Relaxed structures from a DFT study of P substituting for Al at the Σ7 (321)[-111] symmetric tilt grain boundary in CsCl-type NiAl

They can include metastable forms and reference structures, such as a clean host or a free molecule. Learned potentials proposed many of the starting structures, and made any amorphous part.

A slab (Al101Ni102P), relaxed in r2SCAN with the first 30 atoms held:
204
Lattice="8.267 -6.1864 0 6.6136 6.1864 0 0 0 38.38" pbc="T T F"
Al 2.469 1.008 17.353
Al 7.429 1.008 17.353
Al 12.389 1.008 17.353
Ni 3.372 -1.266 17.664
Ni 8.333 -1.266 17.664
Ni 13.293 -1.266 17.664
Al 5.861 -1.213 17.665
Al 10.822 -1.213 17.665
Al 7.515 4.973 17.665
Ni 8.164 -5.253 17.869
Ni 4.858 0.933 17.869
Ni 9.818 0.933 17.869
Al 9.157 -3.253 18.703
Ni 6.627 -3.219 18.742
Al 5.85 2.933 18.703
Al 10.81 2.933 18.703
Ni 3.32 2.967 18.742
Ni 8.281 2.967 18.742
Ni 4.914 -1.077 19.807
Ni 9.875 -1.077 19.807
Al 2.439 -1.022 19.806
Al 7.399 -1.022 19.806
Al 12.36 -1.022 19.806
Ni 6.568 5.109 19.807
Al 7.417 -4.951 20.29
Al 4.11 1.235 20.29
Al 9.071 1.235 20.29
Ni 1.628 1.28 20.394
Ni 6.588 1.28 20.394
Ni 11.548 1.28 20.394
Al 2.546 0.943 6.488
Al 7.506 0.943 6.488
Al 12.466 0.943 6.488
Ni 8.287 -5.304 6.647
Ni 4.98 0.883 6.647
Ni 9.941 0.883 6.647
Al 5.888 -1.258 7.114
Al 10.848 -1.258 7.114
Al 7.541 4.929 7.114
Ni 3.403 -1.179 7.312
Ni 8.363 -1.179 7.312
Ni 13.323 -1.179 7.312
Al 9.189 -3.422 7.82
Al 5.882 2.764 7.82
Al 10.842 2.764 7.82
Ni 6.74 -3.413 7.937
Ni 3.433 2.773 7.937
Ni 8.393 2.773 7.938
Al 4.208 0.54 8.791
Al 9.168 0.54 8.791
Al 14.129 0.54 8.791
Ni 1.72 0.553 8.776
Ni 6.68 0.553 8.776
Ni 11.64 0.553 8.776
Al 2.571 -1.677 9.488
Ni 5.059 -1.709 9.463
Al 7.531 -1.677 9.488
Ni 10.019 -1.709 9.463
Al 12.491 -1.677 9.488
Ni 6.713 4.478 9.463
Al 5.895 -3.881 10.235
Al 2.589 2.306 10.235
Al 7.549 2.306 10.235
Ni 8.39 -3.879 10.258
Ni 5.083 2.307 10.258
Ni 10.044 2.307 10.258
Al 0.907 0.08 11.031
Ni 3.385 0.081 11.031
Al 5.867 0.08 11.031
Ni 8.345 0.081 11.032
Al 10.827 0.08 11.031
Ni 13.305 0.081 11.031
Al 4.228 -2.115 11.799
Ni 6.704 -2.129 11.773
Al 9.188 -2.115 11.799
Ni 11.665 -2.129 11.773
Al 5.882 4.072 11.799
Ni 8.358 4.057 11.773
Ni 9.999 -4.316 12.544
Ni 6.692 1.87 12.544
Ni 11.652 1.87 12.544
Al 7.527 -4.331 12.554
Al 4.22 1.856 12.554
Al 9.18 1.856 12.554
Al 2.592 -0.36 13.29
Al 7.552 -0.36 13.29
Al 12.512 -0.36 13.29
Ni 5.079 -0.337 13.336
Ni 10.04 -0.337 13.335
Ni 6.733 5.85 13.335
Al 5.885 -2.558 14.078
Ni 8.364 -2.602 14.127
Al 10.845 -2.558 14.078
Ni 5.058 3.584 14.127
Al 7.538 3.629 14.078
Ni 10.018 3.584 14.127
Ni 6.634 -4.76 14.835
Ni 3.327 1.426 14.835
Ni 8.287 1.426 14.834
Al 9.156 -4.796 14.897
Al 5.85 1.39 14.897
Al 10.81 1.39 14.897
Ni 1.854 -0.791 15.54
Ni 6.815 -0.791 15.54
Ni 11.775 -0.791 15.54
Al 4.277 -0.73 15.575
Al 9.237 -0.73 15.574
Al 5.93 5.456 15.574
Ni 5.026 -3.039 16.346
Ni 9.987 -3.038 16.346
Ni 6.679 3.148 16.346
Al 7.508 -3.149 16.428
Al 4.201 3.037 16.428
Al 9.161 3.037 16.428
Al 4.008 -2.751 21.326
Ni 6.445 -2.781 21.258
Al 8.969 -2.751 21.326
Ni 11.406 -2.779 21.262
Al 5.662 3.436 21.328
Ni 8.1 3.406 21.26
Al 0.786 -0.504 21.992
Ni 3.281 -0.48 21.967
Al 5.746 -0.502 21.991
Ni 8.242 -0.479 21.967
Al 10.707 -0.503 21.993
Ni 13.202 -0.479 21.968
Ni 8.153 -4.518 22.723
Ni 4.846 1.671 22.728
Ni 9.808 1.672 22.725
Al 2.383 1.667 22.751
Al 7.342 1.668 22.752
Al 12.302 1.668 22.751
Ni 4.891 -2.289 23.541
Al 7.354 -2.291 23.511
Ni 9.851 -2.289 23.542
Al 12.315 -2.29 23.52
Ni 6.546 3.899 23.545
Al 9.009 3.897 23.517
Ni 1.592 -0.092 24.288
Al 4.063 -0.082 24.292
Ni 6.556 -0.093 24.283
Al 9.025 -0.08 24.29
Ni 11.514 -0.085 24.288
Al 13.983 -0.082 24.295
Al 8.998 -4.075 25.028
Al 5.694 2.118 25.036
Al 10.657 2.121 25.04
Ni 6.523 -4.065 25.051
Ni 3.214 2.115 25.055
Ni 8.18 2.121 25.052
Ni 8.195 -1.855 25.803
Ni 3.232 -1.849 25.818
Al 5.711 -1.85 25.829
Al 10.677 -1.845 25.826
Ni 4.889 4.341 25.822
Al 7.367 4.338 25.835
Ni 8.18 -5.831 26.607
Al 2.4 0.356 26.603
Ni 4.867 0.354 26.595
Al 7.362 0.357 26.577
Ni 9.837 0.362 26.596
Al 12.323 0.365 26.594
Ni 4.847 -3.613 27.341
Al 7.334 -3.625 27.338
Ni 9.795 -3.617 27.297
Al 4.028 2.562 27.331
Ni 6.494 2.57 27.325
Al 8.988 2.56 27.339
Ni 6.555 -1.4 28.122
Al 9.02 -1.399 28.127
Ni 11.521 -1.392 28.124
Ni 8.204 4.783 28.139
Al 4.062 -1.403 28.151
Al 5.712 4.774 28.159
Al 5.735 0.787 28.839
Al 9.022 -5.377 28.88
Ni 8.187 0.757 28.902
Al 10.664 0.795 28.888
Ni 13.162 0.774 28.922
Ni 3.274 0.773 28.977
Al 10.613 -3.142 29.523
Ni 8.149 -3.158 29.591
Al 5.672 -3.146 29.594
Ni 4.823 2.947 29.608
Al 7.324 2.997 29.585
Ni 9.794 3 29.592
Ni 9.886 -0.957 30.448
Ni 6.599 5.275 30.442
Al 2.402 -0.995 30.532
Ni 4.897 -0.85 30.506
Al 7.365 -0.952 30.559
Al 12.329 -0.974 30.563
Ni 1.677 1.28 31.041
P 4.082 1.233 31.108
Ni 6.435 1.292 31.075
Ni 11.509 1.285 31.052
Al 7.402 -4.974 31.262
Al 9.004 1.198 31.251
Ni 11.499 -2.992 31.661
Ni 6.476 -2.844 31.73
Ni 8.127 3.336 31.726
Al 4.037 -2.795 31.885
Al 9.019 -2.789 31.862
Al 5.729 3.493 31.881
